Relaxed structures from a DFT study of interstitial N at the Σ3 (111)[1-10] symmetric tilt grain boundary in fluorite NiSi2

They can include metastable forms and reference structures, such as a clean host or a free molecule. Learned potentials proposed many of the starting structures, and made any amorphous part.

A slab (NNi70Si140), relaxed in r2SCAN with the first 14 atoms held:
211
Lattice="9.5214 -3.2983 0 7.6171 6.5966 0 0 0 43.03" pbc="T T F"
Si 1.901 0.006 20.323
Si 5.709 0.006 20.323
Si 9.518 0.006 20.323
Si 13.326 0.006 20.323
Si 7.613 3.304 20.323
Si 11.422 3.304 20.323
Si 15.231 3.304 20.323
Si 1.901 0.006 22.709
Si 5.709 0.006 22.709
Si 9.518 0.006 22.709
Si 13.326 0.006 22.709
Si 7.613 3.304 22.709
Si 11.422 3.304 22.709
Si 15.231 3.304 22.709
N 8.928 4.754 5.489
Si 1.698 -0.272 6.185
Si 7.766 3.626 6.18
Si 5.723 0.028 6.402
Si 9.556 -0.001 6.426
Si 3.83 3.281 6.453
Si 11.491 3.292 6.513
Si 15.263 3.291 6.462
Ni 3.739 1.045 7.07
Ni 7.64 1.183 7.07
Ni 9.546 -2.228 7.174
Ni 11.466 1.097 7.198
Ni 5.754 4.393 7.172
Ni 13.383 4.435 7.187
Ni 9.596 4.374 7.408
Si 7.658 -1.041 7.825
Si 5.682 2.17 7.827
Si 3.848 -1.08 7.893
Si 11.43 -1.097 7.873
Si 9.539 2.184 7.887
Si 13.373 2.214 7.88
Si 7.624 5.502 8.009
Si 3.79 1.09 9.375
Si 7.626 1.143 9.377
Si 9.535 -2.192 9.457
Si 11.428 1.101 9.46
Si 5.722 4.399 9.46
Si 13.335 4.422 9.454
Si 9.53 4.41 9.584
Ni 7.632 -1.058 10.216
Ni 5.694 2.19 10.22
Ni 3.837 -1.072 10.289
Ni 11.439 -1.091 10.265
Ni 9.525 2.185 10.285
Ni 13.337 2.214 10.252
Ni 7.598 5.518 10.333
Si 1.916 0.015 11.036
Si 5.731 0.019 11.026
Si 9.533 0.002 11.03
Si 13.336 0.01 11.013
Si 7.605 3.291 11.018
Si 11.435 3.306 11.018
Si 15.223 3.335 11.031
Si 3.823 -1.079 12.592
Si 7.621 -1.077 12.556
Si 11.432 -1.09 12.579
Si 5.707 2.199 12.553
Si 9.521 2.194 12.59
Si 13.333 2.212 12.572
Si 7.608 5.513 12.616
Ni 1.91 0.012 13.37
Ni 5.728 0.016 13.372
Ni 9.526 -0.003 13.371
Ni 13.339 0.014 13.352
Ni 7.608 3.299 13.353
Ni 11.425 3.311 13.352
Ni 15.222 3.329 13.37
Si 9.523 -2.192 14.138
Si 3.817 1.114 14.127
Si 7.626 1.108 14.137
Si 11.429 1.109 14.12
Si 5.713 4.417 14.123
Si 9.517 4.405 14.12
Si 13.321 4.416 14.136
Si 1.903 0.01 15.71
Si 5.716 0.011 15.711
Si 9.519 0.006 15.711
Si 13.331 0.01 15.699
Si 7.612 3.304 15.702
Si 11.426 3.309 15.701
Si 15.229 3.314 15.71
Ni 9.519 -2.192 16.441
Ni 3.808 1.11 16.43
Ni 7.619 1.11 16.442
Ni 11.426 1.109 16.424
Ni 5.712 4.411 16.426
Ni 9.517 4.404 16.422
Ni 13.323 4.41 16.441
Si 3.801 -1.089 17.221
Si 7.615 -1.089 17.225
Si 11.425 -1.088 17.221
Si 5.712 2.213 17.221
Si 9.524 2.21 17.222
Si 13.327 2.209 17.221
Si 7.616 5.504 17.222
Si 9.52 -2.196 18.887
Si 3.806 1.104 18.884
Si 7.616 1.103 18.887
Si 11.424 1.103 18.88
Si 5.711 4.401 18.882
Si 9.519 4.401 18.879
Si 13.327 4.401 18.888
Ni 3.804 -1.095 19.447
Ni 11.424 -1.094 19.446
Ni 5.71 2.203 19.447
Ni 9.521 2.203 19.448
Ni 13.328 2.202 19.447
Ni 7.616 5.5 19.448
Ni 7.615 -1.096 19.451
Ni 3.806 -1.095 23.582
Ni 7.614 -1.096 23.583
Ni 11.423 -1.095 23.583
Ni 5.71 2.203 23.583
Ni 9.518 2.203 23.582
Ni 13.327 2.203 23.583
Ni 7.614 5.501 23.583
Si 9.518 -2.196 24.148
Si 3.805 1.103 24.148
Si 7.614 1.103 24.148
Si 11.422 1.103 24.148
Si 5.71 4.401 24.148
Si 9.518 4.401 24.148
Si 13.327 4.401 24.148
Si 3.807 -1.09 25.808
Si 7.616 -1.09 25.808
Si 11.424 -1.09 25.808
Si 5.711 2.208 25.808
Si 9.52 2.208 25.808
Si 13.329 2.208 25.808
Si 7.616 5.506 25.808
Ni 9.52 -2.19 26.598
Ni 3.807 1.108 26.598
Ni 7.615 1.108 26.598
Ni 11.424 1.108 26.598
Ni 5.711 4.406 26.598
Ni 9.52 4.406 26.598
Ni 13.328 4.406 26.598
Si 1.903 0.008 27.326
Si 5.712 0.009 27.326
Si 9.52 0.009 27.326
Si 13.329 0.008 27.326
Si 7.616 3.307 27.327
Si 11.425 3.307 27.326
Si 15.233 3.307 27.326
Si 9.526 -2.187 28.901
Si 3.813 1.111 28.901
Si 7.622 1.111 28.901
Si 11.431 1.111 28.901
Si 5.718 4.41 28.901
Si 9.526 4.41 28.901
Si 13.335 4.41 28.901
Ni 1.91 0.012 29.671
Ni 5.719 0.012 29.671
Ni 9.527 0.012 29.671
Ni 13.336 0.012 29.671
Ni 7.623 3.31 29.671
Ni 11.432 3.31 29.671
Ni 15.24 3.31 29.671
Si 3.815 -1.088 30.45
Si 7.623 -1.088 30.45
Si 11.432 -1.088 30.45
Si 5.719 2.21 30.45
Si 9.527 2.21 30.45
Si 13.336 2.21 30.45
Si 7.623 5.508 30.45
Si 1.916 0.014 32.002
Si 5.725 0.014 32.002
Si 9.533 0.014 32.002
Si 13.342 0.014 32.002
Si 7.629 3.312 32.002
Si 11.437 3.312 32.002
Si 15.246 3.312 32.002
Ni 3.821 -1.085 32.773
Ni 7.63 -1.085 32.773
Ni 11.438 -1.085 32.773
Ni 5.726 2.213 32.773
Ni 9.534 2.213 32.773
Ni 13.343 2.213 32.773
Ni 7.63 5.511 32.773
Si 9.534 -2.185 33.555
Si 3.822 1.114 33.555
Si 7.63 1.114 33.555
Si 11.439 1.114 33.555
Si 5.726 4.412 33.555
Si 9.534 4.412 33.555
Si 13.343 4.412 33.555
Si 3.824 -1.081 35.144
Si 7.633 -1.081 35.144
Si 11.441 -1.081 35.144
Si 5.729 2.218 35.144
Si 9.537 2.218 35.144
Si 13.346 2.218 35.144
Si 7.633 5.516 35.144
Ni 9.537 -2.181 35.836
Ni 3.824 1.118 35.836
Ni 7.633 1.118 35.836
Ni 11.441 1.118 35.836
Ni 5.728 4.416 35.836
Ni 9.537 4.416 35.836
Ni 13.345 4.416 35.836
Si 1.921 0.017 36.542
Si 5.73 0.017 36.542
Si 9.538 0.017 36.542
Si 13.347 0.017 36.542
Si 7.634 3.315 36.542
Si 11.442 3.315 36.542
Si 15.251 3.315 36.542

A slab (NNi70Si140), relaxed in r2SCAN with the first 14 atoms held:
211
Lattice="9.5214 -3.2983 0 7.6171 6.5966 0 0 0 43.03" pbc="T T F"
Si 1.901 0.006 20.323
Si 5.709 0.006 20.323
Si 9.518 0.006 20.323
Si 13.326 0.006 20.323
Si 7.613 3.304 20.323
Si 11.422 3.304 20.323
Si 15.231 3.304 20.323
Si 1.901 0.006 22.709
Si 5.709 0.006 22.709
Si 9.518 0.006 22.709
Si 13.326 0.006 22.709
Si 7.613 3.304 22.709
Si 11.422 3.304 22.709
Si 15.231 3.304 22.709
N 9.53 4.407 5.678
Si 1.903 -0.33 6.303
Si 7.927 3.469 6.299
Si 11.147 3.486 6.301
Si 5.721 0.038 6.383
Si 9.555 -0.002 6.383
Si 3.819 3.308 6.404
Si 15.22 3.293 6.383
Ni 9.54 -2.239 7.095
Ni 3.761 1.071 7.098
Ni 7.665 1.146 7.093
Ni 11.428 1.178 7.099
Ni 5.784 4.381 7.098
Ni 13.29 4.425 7.093
Ni 9.531 4.408 7.662
Si 7.626 -1.087 7.77
Si 11.417 -1.061 7.806
Si 5.708 2.182 7.804
Si 13.37 2.212 7.806
Si 3.851 -1.062 7.955
Si 9.537 2.169 7.957
Si 7.588 5.525 7.956
Si 9.539 -2.199 9.393
Si 3.806 1.104 9.395
Si 7.628 1.121 9.392
Si 11.435 1.118 9.396
Si 5.729 4.401 9.395
Si 13.324 4.403 9.392
Si 9.529 4.406 9.768
Ni 7.625 -1.09 10.172
Ni 11.435 -1.077 10.212
Ni 5.709 2.203 10.21
Ni 13.348 2.202 10.212
Ni 3.865 -1.061 10.325
Ni 9.53 2.15 10.325
Ni 7.576 5.534 10.326
Si 1.913 0.039 11.022
Si 5.753 0.026 11.019
Si 9.527 -0.027 11.02
Si 13.338 0.01 10.984
Si 7.599 3.295 11.023
Si 11.457 3.292 11.024
Si 15.211 3.328 11.021
Si 7.621 -1.09 12.531
Si 11.429 -1.085 12.547
Si 5.711 2.204 12.545
Si 13.34 2.206 12.546
Si 3.838 -1.077 12.61
Si 9.525 2.179 12.61
Si 7.596 5.522 12.611
Ni 13.334 0.011 13.329
Ni 1.911 0.018 13.351
Ni 5.747 0.023 13.367
Ni 9.522 -0.023 13.368
Ni 7.612 3.305 13.351
Ni 11.437 3.303 13.352
Ni 15.213 3.328 13.369
Si 9.52 -2.203 14.138
Si 3.822 1.114 14.113
Si 7.636 1.112 14.138
Si 11.427 1.1 14.114
Si 5.708 4.415 14.115
Si 9.525 4.408 14.107
Si 13.324 4.421 14.139
Si 1.903 0.012 15.699
Si 5.723 0.012 15.707
Si 9.519 -0.002 15.707
Si 13.33 0.008 15.685
Si 7.614 3.304 15.698
Si 11.43 3.307 15.699
Si 15.227 3.314 15.708
Ni 9.519 -2.198 16.444
Ni 3.811 1.11 16.416
Ni 7.625 1.111 16.443
Ni 11.425 1.104 16.417
Ni 5.709 4.408 16.418
Ni 9.52 4.406 16.41
Ni 13.323 4.413 16.445
Si 3.801 -1.086 17.218
Si 7.617 -1.09 17.226
Si 11.428 -1.092 17.217
Si 5.713 2.211 17.217
Si 9.528 2.212 17.218
Si 13.326 2.207 17.217
Si 7.616 5.499 17.219
Si 9.519 -2.197 18.887
Si 3.806 1.103 18.876
Si 7.616 1.104 18.887
Si 11.424 1.103 18.876
Si 5.71 4.401 18.877
Si 9.519 4.401 18.873
Si 13.326 4.402 18.888
Ni 3.803 -1.094 19.445
Ni 11.424 -1.094 19.444
Ni 5.709 2.203 19.444
Ni 9.522 2.205 19.445
Ni 13.328 2.202 19.444
Ni 7.615 5.498 19.446
Ni 7.615 -1.095 19.453
Ni 3.806 -1.095 23.583
Ni 7.614 -1.095 23.583
Ni 11.423 -1.095 23.583
Ni 5.71 2.202 23.583
Ni 9.519 2.203 23.583
Ni 13.327 2.203 23.583
Ni 7.614 5.501 23.583
Si 9.518 -2.196 24.148
Si 3.805 1.103 24.148
Si 7.614 1.103 24.148
Si 11.422 1.103 24.148
Si 5.71 4.401 24.148
Si 9.518 4.401 24.148
Si 13.327 4.401 24.148
Si 3.806 -1.09 25.808
Si 7.614 -1.09 25.808
Si 11.423 -1.09 25.808
Si 5.71 2.208 25.808
Si 9.518 2.208 25.808
Si 13.327 2.208 25.808
Si 7.614 5.506 25.808
Ni 9.518 -2.191 26.598
Ni 3.805 1.107 26.599
Ni 7.614 1.108 26.598
Ni 11.422 1.108 26.598
Ni 5.709 4.406 26.599
Ni 9.518 4.406 26.598
Ni 13.326 4.406 26.598
Si 1.902 0.008 27.327
Si 5.71 0.008 27.327
Si 9.519 0.008 27.327
Si 13.327 0.008 27.327
Si 7.615 3.307 27.327
Si 11.423 3.306 27.327
Si 15.232 3.307 27.327
Si 9.524 -2.187 28.901
Si 3.811 1.111 28.901
Si 7.62 1.111 28.901
Si 11.428 1.111 28.901
Si 5.715 4.409 28.901
Si 9.524 4.409 28.901
Si 13.332 4.409 28.901
Ni 1.907 0.012 29.672
Ni 5.716 0.012 29.672
Ni 9.525 0.012 29.672
Ni 13.333 0.012 29.672
Ni 7.62 3.31 29.672
Ni 11.429 3.31 29.672
Ni 15.238 3.31 29.672
Si 3.812 -1.089 30.45
Si 7.62 -1.089 30.45
Si 11.429 -1.089 30.45
Si 5.716 2.21 30.45
Si 9.525 2.21 30.45
Si 13.333 2.21 30.45
Si 7.62 5.508 30.45
Si 1.913 0.013 32.003
Si 5.721 0.013 32.003
Si 9.53 0.013 32.003
Si 13.339 0.013 32.003
Si 7.626 3.311 32.003
Si 11.434 3.311 32.003
Si 15.243 3.311 32.003
Ni 3.818 -1.086 32.773
Ni 7.627 -1.086 32.773
Ni 11.435 -1.086 32.773
Ni 5.722 2.212 32.773
Ni 9.531 2.212 32.773
Ni 13.34 2.212 32.773
Ni 7.627 5.511 32.773
Si 9.531 -2.185 33.555
Si 3.818 1.113 33.555
Si 7.627 1.113 33.555
Si 11.435 1.113 33.555
Si 5.723 4.411 33.555
Si 9.531 4.411 33.555
Si 13.34 4.411 33.555
Si 3.821 -1.081 35.144
Si 7.629 -1.081 35.144
Si 11.438 -1.081 35.144
Si 5.725 2.217 35.144
Si 9.534 2.217 35.144
Si 13.342 2.217 35.144
Si 7.629 5.515 35.144
Ni 9.533 -2.181 35.836
Ni 3.821 1.117 35.836
Ni 7.629 1.117 35.836
Ni 11.438 1.117 35.836
Ni 5.725 4.415 35.836
Ni 9.533 4.415 35.836
Ni 13.342 4.415 35.836
Si 1.918 0.016 36.542
Si 5.726 0.016 36.542
Si 9.535 0.016 36.542
Si 13.343 0.016 36.542
Si 7.631 3.315 36.542
Si 11.439 3.315 36.542
Si 15.248 3.315 36.542

A slab (NNi70Si140), relaxed in r2SCAN with the first 14 atoms held:
211
Lattice="9.5214 -3.2983 0 7.6171 6.5966 0 0 0 43.03" pbc="T T F"
Si 1.901 0.006 20.323
Si 5.709 0.006 20.323
Si 9.518 0.006 20.323
Si 13.326 0.006 20.323
Si 7.613 3.304 20.323
Si 11.422 3.304 20.323
Si 15.231 3.304 20.323
Si 1.901 0.006 22.709
Si 5.709 0.006 22.709
Si 9.518 0.006 22.709
Si 13.326 0.006 22.709
Si 7.613 3.304 22.709
Si 11.422 3.304 22.709
Si 15.231 3.304 22.709
Si 1.919 0.018 6.491
Si 5.727 0.018 6.491
Si 9.536 0.018 6.491
Si 13.345 0.018 6.491
Si 7.632 3.316 6.491
Si 11.44 3.316 6.491
Si 15.249 3.316 6.491
Ni 9.535 -2.18 7.198
Ni 3.822 1.119 7.198
Ni 7.63 1.119 7.198
Ni 11.439 1.119 7.198
Ni 5.726 4.417 7.198
Ni 9.535 4.417 7.198
Ni 13.343 4.417 7.198
Si 3.822 -1.08 7.89
Si 7.631 -1.08 7.89
Si 11.439 -1.08 7.89
Si 5.726 2.219 7.89
Si 9.535 2.219 7.89
Si 13.344 2.219 7.89
Si 7.631 5.517 7.89
Si 9.532 -2.184 9.479
Si 3.82 1.115 9.479
Si 7.628 1.114 9.479
Si 11.437 1.114 9.479
Si 5.724 4.413 9.479
Si 9.532 4.413 9.479
Si 13.341 4.413 9.479
Ni 3.819 -1.085 10.261
Ni 7.628 -1.085 10.261
Ni 11.436 -1.085 10.261
Ni 5.724 2.214 10.261
Ni 9.532 2.214 10.261
Ni 13.341 2.214 10.261
Ni 7.628 5.512 10.261
Si 1.914 0.014 11.031
Si 5.723 0.014 11.031
Si 9.531 0.014 11.031
Si 13.34 0.014 11.031
Si 7.627 3.313 11.031
Si 11.435 3.313 11.031
Si 15.244 3.313 11.031
Si 3.813 -1.088 12.584
Si 7.621 -1.088 12.584
Si 11.43 -1.088 12.584
Si 5.717 2.211 12.584
Si 9.526 2.211 12.583
Si 13.334 2.211 12.584
Si 7.621 5.509 12.584
Ni 1.909 0.013 13.362
Ni 5.717 0.013 13.362
Ni 9.526 0.013 13.362
Ni 13.334 0.013 13.362
Ni 7.621 3.311 13.362
Ni 11.43 3.311 13.362
Ni 15.239 3.311 13.362
Si 9.525 -2.186 14.132
Si 3.812 1.112 14.132
Si 7.621 1.112 14.132
Si 11.429 1.112 14.132
Si 5.716 4.41 14.132
Si 9.525 4.41 14.132
Si 13.333 4.41 14.132
Si 1.902 0.009 15.707
Si 5.711 0.009 15.707
Si 9.52 0.009 15.707
Si 13.328 0.009 15.707
Si 7.615 3.307 15.707
Si 11.424 3.307 15.707
Si 15.232 3.307 15.707
Ni 9.519 -2.19 16.435
Ni 3.806 1.108 16.435
Ni 7.614 1.108 16.435
Ni 11.423 1.108 16.435
Ni 5.71 4.407 16.435
Ni 9.519 4.407 16.435
Ni 13.327 4.407 16.435
Si 3.806 -1.09 17.224
Si 7.615 -1.09 17.224
Si 11.423 -1.09 17.224
Si 5.71 2.208 17.224
Si 9.519 2.208 17.224
Si 13.328 2.208 17.224
Si 7.615 5.507 17.224
Si 9.518 -2.195 18.885
Si 3.805 1.103 18.885
Si 7.614 1.103 18.885
Si 11.422 1.103 18.885
Si 5.709 4.401 18.885
Si 9.518 4.401 18.885
Si 13.326 4.401 18.885
Ni 3.805 -1.095 19.45
Ni 7.614 -1.096 19.45
Ni 11.423 -1.095 19.45
Ni 5.71 2.203 19.45
Ni 9.518 2.203 19.45
Ni 13.327 2.203 19.45
Ni 7.614 5.501 19.45
Ni 3.807 -1.094 23.586
Ni 7.614 -1.095 23.586
Ni 11.425 -1.093 23.584
Ni 5.71 2.203 23.585
Ni 9.52 2.202 23.584
Ni 13.327 2.206 23.584
Ni 7.616 5.502 23.581
Si 9.52 -2.194 24.144
Si 7.615 1.104 24.148
Si 5.71 4.403 24.144
Si 9.52 4.401 24.145
Si 3.807 1.104 24.15
Si 11.425 1.104 24.153
Si 13.328 4.403 24.152
Si 3.809 -1.086 25.812
Si 7.615 -1.084 25.812
Si 11.427 -1.083 25.81
Si 5.709 2.212 25.811
Si 9.523 2.208 25.81
Si 13.326 2.216 25.811
Si 7.618 5.511 25.807
Ni 9.523 -2.184 26.591
Ni 3.804 1.111 26.606
Ni 7.614 1.114 26.601
Ni 11.429 1.112 26.61
Ni 5.71 4.414 26.59
Ni 9.522 4.406 26.591
Ni 13.328 4.413 26.609
Si 1.901 0.007 27.322
Si 5.712 0.015 27.332
Si 9.521 0.013 27.322
Si 13.335 0.013 27.329
Si 7.614 3.315 27.32
Si 11.424 3.312 27.331
Si 15.238 3.313 27.322
Si 9.531 -2.18 28.894
Si 3.807 1.112 28.908
Si 7.615 1.121 28.904
Si 11.436 1.114 28.912
Si 5.716 4.422 28.894
Si 9.526 4.402 28.896
Si 13.335 4.417 28.913
Ni 1.899 -0.005 29.663
Ni 5.712 0.022 29.679
Ni 9.523 0.02 29.662
Ni 3.828 3.311 29.678
Ni 7.613 3.324 29.659
Ni 11.432 3.312 29.681
Ni 15.25 3.324 29.661
Si 11.431 -1.096 30.417
Si 9.512 2.22 30.441
Si 13.35 2.219 30.442
Si 3.812 -1.084 30.459
Si 7.62 -1.079 30.454
Si 5.731 2.214 30.477
Si 7.612 5.508 30.474
Si 1.901 -0.008 32
Si 5.723 0.019 32.018
Si 9.525 0.02 31.996
Si 3.844 3.311 32.013
Si 7.615 3.322 32.004
Si 11.437 3.321 32.015
Si 15.249 3.325 32.001
Ni 11.441 -1.108 32.7
Ni 9.508 2.228 32.744
Ni 13.364 2.228 32.746
Ni 3.816 -1.081 32.78
Ni 7.626 -1.074 32.768
Ni 5.753 2.206 32.81
Ni 7.599 5.506 32.813
Si 11.435 1.118 33.45
Si 9.532 -2.174 33.573
Si 3.827 1.126 33.573
Si 9.521 4.41 33.577
Si 13.349 4.417 33.571
Si 7.656 1.106 33.658
Si 5.693 4.402 33.652
Si 11.448 -1.074 35.023
Si 9.514 2.247 35.139
Si 13.364 2.242 35.144
Si 7.642 -1.075 35.16
Si 3.803 -1.046 35.152
Si 5.783 2.208 35.203
Si 7.577 5.527 35.202
Ni 11.437 1.198 35.627
Ni 9.491 4.447 35.845
Ni 13.338 4.454 35.833
Ni 9.563 -2.142 35.855
Ni 3.822 1.16 35.862
Ni 7.729 1.088 35.965
Ni 5.662 4.399 35.956
Si 11.424 3.377 36.515
Si 1.922 0.049 36.57
Si 5.746 0.045 36.58
Si 7.615 3.313 36.629
Si 15.245 3.348 36.601
Si 9.878 -0.025 36.845
Si 12.988 -0.019 36.86
N 11.428 0.426 37.545
